Relaxed structures from a DFT study of these cases:
- Al (Fm-3m)
- pseudomorphic Al on Ag(110)

They can include metastable forms and reference structures, such as a clean host or a free molecule. Learned potentials proposed many of the starting structures, and made any amorphous part.

A clean slab (Ag11), relaxed in r2SCAN+rVV10 with the first 3 atoms held:
11
Lattice="2.8829 0 0 0 4.077 0 0 0 36.4" pbc="T T F"
Ag 0 0 2
Ag 1.441 2.038 3.441
Ag 0 0 4.883
Ag 1.441 2.038 6.323
Ag 0 0 7.763
Ag 1.441 2.038 9.204
Ag 0 0 10.644
Ag 1.441 2.038 12.089
Ag 0 0 13.513
Ag 1.441 2.038 15.004
Ag 0 0 16.329

Whole layers (Ag11Al), relaxed in r2SCAN+rVV10 with the first 3 atoms held:
12
Lattice="2.8829 0 0 0 4.077 0 0 0 36.4" pbc="T T F"
Ag 0 0 2
Ag 1.441 2.038 3.441
Ag 0 0 4.883
Ag 1.441 2.038 6.326
Ag 0 0 7.77
Ag 1.441 2.038 9.211
Ag 0 0 10.659
Ag 1.441 2.038 12.093
Ag 0 0 13.556
Ag 1.441 2.038 14.952
Ag 0 0 16.594
Al 1.441 2.038 17.633

A clean slab (Ag11), relaxed in PBEsol with the first 3 atoms held:
11
Lattice="2.8668 0 0 0 4.0542 0 0 0 36.1965" pbc="T T F"
Ag 0 0 1.989
Ag 1.433 2.027 3.422
Ag 0 0 4.856
Ag 1.433 2.027 6.285
Ag 0 0 7.717
Ag 1.433 2.027 9.149
Ag 0 0 10.58
Ag 1.433 2.027 12.016
Ag 0 0 13.431
Ag 1.433 2.027 14.912
Ag 0 0 16.225

Whole layers (Ag11Al), relaxed in PBEsol with the first 3 atoms held:
12
Lattice="2.8668 0 0 0 4.0542 0 0 0 36.1965" pbc="T T F"
Ag 0 0 1.989
Ag 1.433 2.027 3.422
Ag 0 0 4.856
Ag 1.433 2.027 6.288
Ag 0 0 7.724
Ag 1.433 2.027 9.156
Ag 0 0 10.596
Ag 1.433 2.027 12.02
Ag 0 0 13.476
Ag 1.433 2.027 14.862
Ag 0 0 16.49
Al 1.433 2.027 17.523

A clean slab (Ag11), relaxed in rev-vdW-DF2 with the first 3 atoms held:
11
Lattice="2.9051 0 0 0 4.1085 0 0 0 36.6814" pbc="T T F"
Ag 0 0 2.015
Ag 1.453 2.054 3.468
Ag 0 0 4.921
Ag 1.453 2.054 6.37
Ag 0 0 7.821
Ag 1.453 2.054 9.273
Ag 0 0 10.724
Ag 1.453 2.054 12.179
Ag 0 0 13.614
Ag 1.453 2.054 15.112
Ag 0 0 16.453

Whole layers (Ag11Al), relaxed in rev-vdW-DF2 with the first 3 atoms held:
12
Lattice="2.9051 0 0 0 4.1085 0 0 0 36.6814" pbc="T T F"
Ag 0 0 2.015
Ag 1.453 2.054 3.468
Ag 0 0 4.921
Ag 1.453 2.054 6.373
Ag 0 0 7.828
Ag 1.453 2.054 9.279
Ag 0 0 10.739
Ag 1.453 2.054 12.182
Ag 0 0 13.657
Ag 1.453 2.054 15.062
Ag 0 0 16.712
Al 1.453 2.054 17.763

A clean slab (Ag11), relaxed in RPBE with the first 3 atoms held:
11
Lattice="2.9775 0 0 0 4.2109 0 0 0 37.5954" pbc="T T F"
Ag 0 0 2.066
Ag 1.489 2.105 3.554
Ag 0 0 5.043
Ag 1.489 2.105 6.529
Ag 0 0 8.016
Ag 1.489 2.105 9.503
Ag 0 0 10.991
Ag 1.489 2.105 12.481
Ag 0 0 13.953
Ag 1.489 2.105 15.49
Ag 0 0 16.857

Whole layers (Ag11Al), relaxed in RPBE with the first 3 atoms held:
12
Lattice="2.9775 0 0 0 4.2109 0 0 0 37.5954" pbc="T T F"
Ag 0 0 2.066
Ag 1.489 2.105 3.554
Ag 0 0 5.043
Ag 1.489 2.105 6.534
Ag 0 0 8.024
Ag 1.489 2.105 9.514
Ag 0.001 0 11.009
Ag 1.49 2.105 12.49
Ag 0.001 0 14.004
Ag 1.49 2.105 15.436
Ag 0.002 0 17.209
Al 1.49 2.105 18.145

Whole layers (Ag11Al2), relaxed in PBEsol with the first 3 atoms held:
13
Lattice="2.8668 0 0 0 4.0542 0 0 0 36.1965" pbc="T T F"
Ag 0 0 1.989
Ag 1.433 2.027 3.422
Ag 0 0 4.856
Ag 1.429 2.027 6.288
Ag 2.859 0 7.73
Ag 1.422 2.027 9.155
Ag 2.852 0 10.6
Ag 1.415 2.027 12.026
Ag 2.846 0 13.468
Ag 1.411 2.027 14.898
Ag 2.844 0 16.369
Al 1.411 2.027 17.693
Al 2.844 0 19.096

Whole layers (Ag11Al2), relaxed in rev-vdW-DF2 with the first 3 atoms held:
13
Lattice="2.9051 0 0 0 4.1085 0 0 0 36.6814" pbc="T T F"
Ag 0 0 2.015
Ag 1.453 2.054 3.468
Ag 0 0 4.921
Ag 1.452 2.054 6.374
Ag 2.903 0 7.836
Ag 1.449 2.054 9.282
Ag 2.901 0 10.747
Ag 1.448 2.054 12.195
Ag 2.899 0 13.655
Ag 1.446 2.054 15.108
Ag 2.899 0 16.59
Al 1.446 2.054 17.946
Al 2.899 0 19.35

Whole layers (Ag11Al2), relaxed in RPBE with the first 3 atoms held:
13
Lattice="2.9775 0 0 0 4.2109 0 0 0 37.5954" pbc="T T F"
Ag 0 0 2.066
Ag 1.489 2.105 3.554
Ag 0 0 5.043
Ag 1.484 2.105 6.534
Ag 2.968 0 8.031
Ag 1.475 2.105 9.515
Ag 2.959 0 11.016
Ag 1.467 2.105 12.504
Ag 2.954 0 13.996
Ag 1.463 2.105 15.496
Ag 2.951 0 16.991
Al 1.463 2.105 18.408
Al 2.952 0 19.74

Whole layers (Ag11Al2), relaxed in r2SCAN+rVV10 with the first 3 atoms held:
13
Lattice="2.8829 0 0 0 4.077 0 0 0 36.4" pbc="T T F"
Ag 0 0 2
Ag 1.441 2.038 3.441
Ag 0 0 4.883
Ag 1.441 2.038 6.328
Ag 0 0 7.775
Ag 1.441 2.038 9.212
Ag 0 0 10.663
Ag 1.441 2.038 12.101
Ag 0 0 13.559
Ag 1.441 2.038 14.974
Ag 0 0 16.547
Al 1.441 2.038 17.66
Al 1.441 0 19.375

Whole layers (Ag11Al2), relaxed in r2SCAN+rVV10 with the first 3 atoms held:
13
Lattice="2.8829 0 0 0 4.077 0 0 0 36.4" pbc="T T F"
Ag 0 0 2
Ag 1.441 2.038 3.441
Ag 0 0 4.883
Ag 1.441 2.038 6.328
Ag 0 0 7.781
Ag 1.441 2.038 9.214
Ag 0 0 10.672
Ag 1.441 2.038 12.107
Ag 0 0 13.556
Ag 1.441 2.038 15.029
Ag 0 0 16.417
Al 0 2.038 18.051
Al 1.441 0 19.09

Whole layers (Ag11Al2), relaxed in r2SCAN+rVV10 with the first 3 atoms held:
13
Lattice="2.8829 0 0 0 4.077 0 0 0 36.4" pbc="T T F"
Ag 0 0 2
Ag 1.441 2.038 3.441
Ag 0 0 4.883
Ag 1.441 2.038 6.326
Ag 0 0 7.775
Ag 1.441 2.038 9.211
Ag 0 0 10.662
Ag 1.441 2.038 12.103
Ag 0 0 13.534
Ag 1.441 2.038 15.016
Ag 0 0 16.379
Al 0 2.038 17.867
Al 0 0 19.526

Whole layers (Ag11Al2), relaxed in r2SCAN+rVV10 with the first 3 atoms held:
13
Lattice="2.8829 0 0 0 4.077 0 0 0 36.4" pbc="T T F"
Ag 0 0 2
Ag 1.441 2.038 3.441
Ag 0 0 4.883
Ag 1.44 2.038 6.327
Ag 2.881 0 7.778
Ag 1.438 2.038 9.213
Ag 2.879 0 10.666
Ag 1.437 2.038 12.104
Ag 2.878 0 13.552
Ag 1.436 2.038 14.995
Ag 2.877 0 16.462
Al 1.437 2.038 17.835
Al 2.878 0 19.187

Whole layers (Ag11Al3), relaxed in PBEsol with the first 3 atoms held:
14
Lattice="2.8668 0 0 0 4.0542 0 0 0 36.1965" pbc="T T F"
Ag 0 0 1.989
Ag 1.433 2.027 3.422
Ag 0 0 4.856
Ag 1.433 2.027 6.289
Ag 2.866 0 7.731
Ag 1.431 2.027 9.162
Ag 2.864 0 10.604
Ag 1.431 2.027 12.036
Ag 2.864 0 13.484
Ag 1.43 2.027 14.906
Ag 2.864 0 16.422
Al 1.43 2.027 17.605
Al 2.864 0 19.151
Al 1.432 2.027 20.391

Whole layers (Ag11Al3), relaxed in rev-vdW-DF2 with the first 3 atoms held:
14
Lattice="2.9051 0 0 0 4.1085 0 0 0 36.6814" pbc="T T F"
Ag 0 0 2.016
Ag 1.453 2.054 3.468
Ag 0 0 4.921
Ag 1.451 2.054 6.373
Ag 2.902 0 7.832
Ag 1.448 2.054 9.283
Ag 2.899 0 10.742
Ag 1.444 2.054 12.193
Ag 2.895 0 13.66
Ag 1.441 2.054 15.096
Ag 2.893 0 16.637
Al 1.44 2.054 17.824
Al 2.891 0 19.392
Al 1.438 2.054 20.631

Whole layers (Ag11Al3), relaxed in RPBE with the first 3 atoms held:
14
Lattice="2.9775 0 0 0 4.2109 0 0 0 37.5954" pbc="T T F"
Ag 0 0 2.066
Ag 1.489 2.105 3.554
Ag 0 0 5.043
Ag 1.489 2.105 6.533
Ag 2.977 0 8.027
Ag 1.487 2.105 9.518
Ag 2.975 0 11.011
Ag 1.486 2.105 12.503
Ag 2.974 0 14.001
Ag 1.485 2.105 15.478
Ag 2.974 0 17.055
Al 1.485 2.105 18.236
Al 2.972 0 19.833
Al 1.483 2.105 21.009

Whole layers (Ag11Al3), relaxed in r2SCAN+rVV10 with the first 3 atoms held:
14
Lattice="2.8829 0 0 0 4.077 0 0 0 36.4" pbc="T T F"
Ag 0 0 2
Ag 1.441 2.038 3.441
Ag 0 0 4.883
Ag 1.441 2.038 6.327
Ag 0 0 7.774
Ag 1.441 2.038 9.215
Ag 0 0 10.665
Ag 1.441 2.038 12.1
Ag 0 0 13.57
Ag 1.441 2.038 14.976
Ag 0 0 16.578
Al 1.441 2.038 17.629
Al 1.441 0 19.22
Al 1.441 2.038 20.827

Whole layers (Ag11Al3), relaxed in r2SCAN+rVV10 with the first 3 atoms held:
14
Lattice="2.8829 0 0 0 4.077 0 0 0 36.4" pbc="T T F"
Ag 0 0 2
Ag 1.441 2.038 3.441
Ag 0 0 4.883
Ag 1.445 2.038 6.326
Ag 0.008 0 7.775
Ag 1.453 2.038 9.216
Ag 0.015 0 10.664
Ag 1.459 2.038 12.106
Ag 0.02 0 13.56
Ag 1.462 2.038 14.988
Ag 0.021 0 16.51
Al 1.463 2.038 17.712
Al 0.022 0 19.242
Al 1.463 2.038 20.466

Whole layers (Ag11Al3), relaxed in r2SCAN+rVV10 with the first 3 atoms held:
14
Lattice="2.8829 0 0 0 4.077 0 0 0 36.4" pbc="T T F"
Ag 0 0 2
Ag 1.441 2.038 3.441
Ag 0 0 4.883
Ag 1.441 2.038 6.328
Ag 0 0 7.782
Ag 1.441 2.038 9.222
Ag 0 0 10.675
Ag 1.441 2.038 12.117
Ag 0 0 13.558
Ag 1.441 2.038 15.043
Ag 0 0 16.399
Al 0 2.038 17.966
Al 1.441 0 18.904
Al 1.441 2.038 20.598

Whole layers (Ag11Al3), relaxed in r2SCAN+rVV10 with the first 3 atoms held:
14
Lattice="2.8829 0 0 0 4.077 0 0 0 36.4" pbc="T T F"
Ag 0 0 2
Ag 1.441 2.038 3.441
Ag 0 0 4.883
Ag 1.441 2.038 6.325
Ag 0 0 7.774
Ag 1.441 2.038 9.216
Ag 0 0 10.661
Ag 1.441 2.038 12.112
Ag 0 0 13.536
Ag 1.441 2.038 15.034
Ag 0 0 16.373
Al 0 2.038 17.846
Al 0 0 19.52
Al 1.441 2.038 20.445

Whole layers (Ag11Al3), relaxed in r2SCAN+rVV10 with the first 3 atoms held:
14
Lattice="2.8829 0 0 0 4.077 0 0 0 36.4" pbc="T T F"
Ag 0 0 2
Ag 1.441 2.038 3.441
Ag 0 0 4.883
Ag 1.441 2.038 6.325
Ag 0 0 7.776
Ag 1.441 2.038 9.215
Ag 0 0 10.665
Ag 1.441 2.038 12.109
Ag 0 0 13.54
Ag 1.441 2.038 15.027
Ag 0 0 16.375
Al 0 2.038 17.858
Al 0 0 19.4
Al 0 2.038 21.005

Whole layers (Ag11Al), relaxed in r2SCAN+rVV10 with the first 3 atoms held:
12
Lattice="2.8829 0 0 0 4.077 0 0 0 36.4" pbc="T T F"
Ag 0 0 2
Ag 1.441 2.038 3.441
Ag 0 0 4.883
Ag 1.441 2.038 6.325
Ag 0 0 7.77
Ag 1.441 2.038 9.207
Ag 0 0 10.666
Ag 1.441 2.038 12.08
Ag 0 0 13.576
Ag 1.441 2.038 14.932
Al 0 0 16.51
Ag 1.441 2.038 17.673

Whole layers (Ag11Al), relaxed in PBEsol with the first 3 atoms held:
12
Lattice="2.8668 0 0 0 4.0542 0 0 0 36.1965" pbc="T T F"
Ag 0 0 1.989
Ag 1.433 2.027 3.422
Ag 0 0 4.856
Ag 1.433 2.027 6.287
Ag 0 0 7.723
Ag 1.433 2.027 9.152
Ag 0 0 10.6
Ag 1.433 2.027 12.008
Ag 0 0 13.494
Ag 1.433 2.027 14.844
Al 0 0 16.399
Ag 1.433 2.027 17.576

Whole layers (Ag11Al), relaxed in rev-vdW-DF2 with the first 3 atoms held:
12
Lattice="2.9051 0 0 0 4.1085 0 0 0 36.6814" pbc="T T F"
Ag 0 0 2.015
Ag 1.453 2.054 3.468
Ag 0 0 4.921
Ag 1.453 2.054 6.372
Ag 0 0 7.828
Ag 1.453 2.054 9.276
Ag 0 0 10.745
Ag 1.453 2.054 12.169
Ag 0 0 13.678
Ag 1.453 2.054 15.039
Al 0 0 16.633
Ag 1.453 2.054 17.81

Whole layers (Ag11Al), relaxed in RPBE with the first 3 atoms held:
12
Lattice="2.9775 0 0 0 4.2109 0 0 0 37.5954" pbc="T T F"
Ag 0 0 2.066
Ag 1.489 2.105 3.554
Ag 0 0 5.043
Ag 1.489 2.105 6.532
Ag 0 0 8.023
Ag 1.489 2.105 9.509
Ag 0 0 11.017
Ag 1.489 2.105 12.472
Ag 0 0 14.029
Ag 1.489 2.105 15.406
Al 0 0 17.012
Ag 1.489 2.105 18.217

Whole layers (Ag11Al), relaxed in r2SCAN+rVV10 with the first 3 atoms held:
12
Lattice="2.8829 0 0 0 4.077 0 0 0 36.4" pbc="T T F"
Ag 0 0 2
Ag 1.441 2.038 3.441
Ag 0 0 4.883
Ag 1.444 2.038 6.325
Ag 0.005 0 7.773
Ag 1.448 2.039 9.209
Ag 0.009 0 10.671
Ag 1.452 2.039 12.075
Ag 0.012 0 13.596
Ag 1.454 2.039 14.889
Al 1.455 0 16.617
Ag 0.013 2.039 17.427

Whole layers (Ag11Al), relaxed in PBEsol with the first 3 atoms held:
12
Lattice="2.8668 0 0 0 4.0542 0 0 0 36.1965" pbc="T T F"
Ag 0 0 1.989
Ag 1.433 2.027 3.422
Ag 0 0 4.856
Ag 1.433 2.027 6.287
Ag 0 0 7.726
Ag 1.434 2.027 9.154
Ag 0.001 0 10.606
Ag 1.434 2.027 12.004
Ag 0.001 0 13.512
Ag 1.434 2.027 14.804
Al 1.434 0 16.51
Ag 0 2.027 17.335

Whole layers (Ag11Al), relaxed in rev-vdW-DF2 with the first 3 atoms held:
12
Lattice="2.9051 0 0 0 4.1085 0 0 0 36.6814" pbc="T T F"
Ag 0 0 2.015
Ag 1.453 2.054 3.468
Ag 0 0 4.921
Ag 1.453 2.054 6.373
Ag 0.002 0 7.83
Ag 1.455 2.054 9.278
Ag 0.003 0 10.749
Ag 1.456 2.054 12.165
Ag 0.004 0 13.694
Ag 1.457 2.054 15.003
Al 1.457 0 16.743
Ag 0.005 2.054 17.567

Whole layers (Ag11Al), relaxed in RPBE with the first 3 atoms held:
12
Lattice="2.9775 0 0 0 4.2109 0 0 0 37.5954" pbc="T T F"
Ag 0 0 2.066
Ag 1.489 2.105 3.554
Ag 0 0 5.043
Ag 1.488 2.105 6.532
Ag 2.975 0 8.026
Ag 1.485 2.105 9.511
Ag 2.973 0 11.02
Ag 1.484 2.105 12.468
Ag 2.972 0 14.05
Ag 1.482 2.105 15.363
Al 1.481 0 17.111
Ag 2.97 2.105 17.951
